Relaxed point defects in N5Ti4In (R-3m)

Each is one defect in a periodic cell, named by the atoms that it adds and removes. Nearby atoms may have rearranged, and its site needn't be the most stable one. Unless it was free, the lattice is the bulk crystal's, which may come from another functional.

One In vacancy (In8N45Ti36), relaxed in r2SCAN:
89
Lattice="-3.0123 3.4783 14.0296 -7.5307 -4.3478 14.0296 -1.5061 -0.8696 28.0592" pbc="T T T"
N 0 0 0
N -1.504 -0.868 4.674
In -1.5 -0.866 7.023
N -1.508 -0.871 9.356
Ti -3.013 -1.739 10.268
Ti -1.508 0.866 10.268
N -4.518 -2.609 11.63
N -3.013 -0.001 11.631
Ti -6.025 -3.479 12.834
Ti -4.521 -0.868 12.832
Ti -1.505 -0.869 12.835
Ti -3.015 1.742 12.833
N -6.025 -1.739 14.029
N -3.012 -1.739 14.03
N -4.518 0.87 14.03
N -1.506 0.87 14.03
Ti -4.519 -2.609 15.224
Ti -3.013 0.003 15.228
N -6.024 -3.478 16.428
N -4.517 -0.87 16.428
N -1.506 -0.87 16.429
N -3.013 1.74 16.428
Ti -7.525 -4.344 17.803
Ti -6.021 -1.739 17.791
Ti -3.012 -1.739 17.791
Ti -4.517 0.866 17.803
N -7.52 -2.609 18.688
N -4.517 -2.608 18.703
N -6.017 -0.006 18.688
N -3.016 -0.006 18.688
In -4.525 -2.612 21.036
In -7.578 -2.526 21.044
In -6.109 0.002 21.045
In -2.928 -0.002 21.044
N -7.536 -2.618 23.401
N -4.521 -2.61 23.385
N -6.021 0.006 23.401
N -3.02 0.006 23.401
Ti -6.031 -3.482 24.285
Ti -7.55 -0.861 24.268
Ti -4.52 -0.866 24.286
Ti -1.491 -0.861 24.267
Ti -3.016 1.739 24.297
N -7.532 -4.348 25.661
N -9.038 -1.74 25.66
N -6.024 -1.74 25.661
N -3.014 -1.74 25.66
N -4.519 0.87 25.66
Ti -7.528 -2.607 26.864
Ti -4.519 -2.609 26.864
Ti -6.024 -0.003 26.861
Ti -3.011 -0.003 26.863
N -6.024 -3.478 28.06
N -7.53 -0.87 28.059
N -4.518 -0.87 28.059
N -3.012 1.739 28.059
Ti -7.53 -4.348 29.255
Ti -9.04 -1.74 29.255
Ti -6.022 -1.742 29.256
Ti -3.012 -1.739 29.254
Ti -4.516 0.868 29.257
N -7.53 -2.607 30.459
N -4.516 -2.608 30.459
N -6.024 0.001 30.458
N -3.011 -0.001 30.458
Ti -7.529 -0.866 31.821
Ti -4.52 -0.866 31.833
Ti -9.017 -3.487 31.85
Ti -6.04 -3.487 31.852
N -7.529 -4.347 32.689
N -9.031 -1.729 32.717
N -6.026 -1.729 32.718
N -4.525 0.87 32.717
In -8.989 -1.821 35.074
In -6.066 -1.813 35.075
In -4.477 0.944 35.073
N -9.048 -1.739 37.431
N -6.018 -1.739 37.431
N -4.517 0.86 37.43
N -7.533 -4.349 37.459
Ti -7.533 -2.63 38.298
Ti -6.022 -0.003 38.315
N -9.038 -3.478 39.689
N -7.532 -0.869 39.69
Ti -9.034 -1.737 40.893
Ti -9.04 -3.48 43.284
Ti -7.531 -0.866 43.285
N -9.035 -1.739 44.488
Ti -10.541 -2.587 45.88
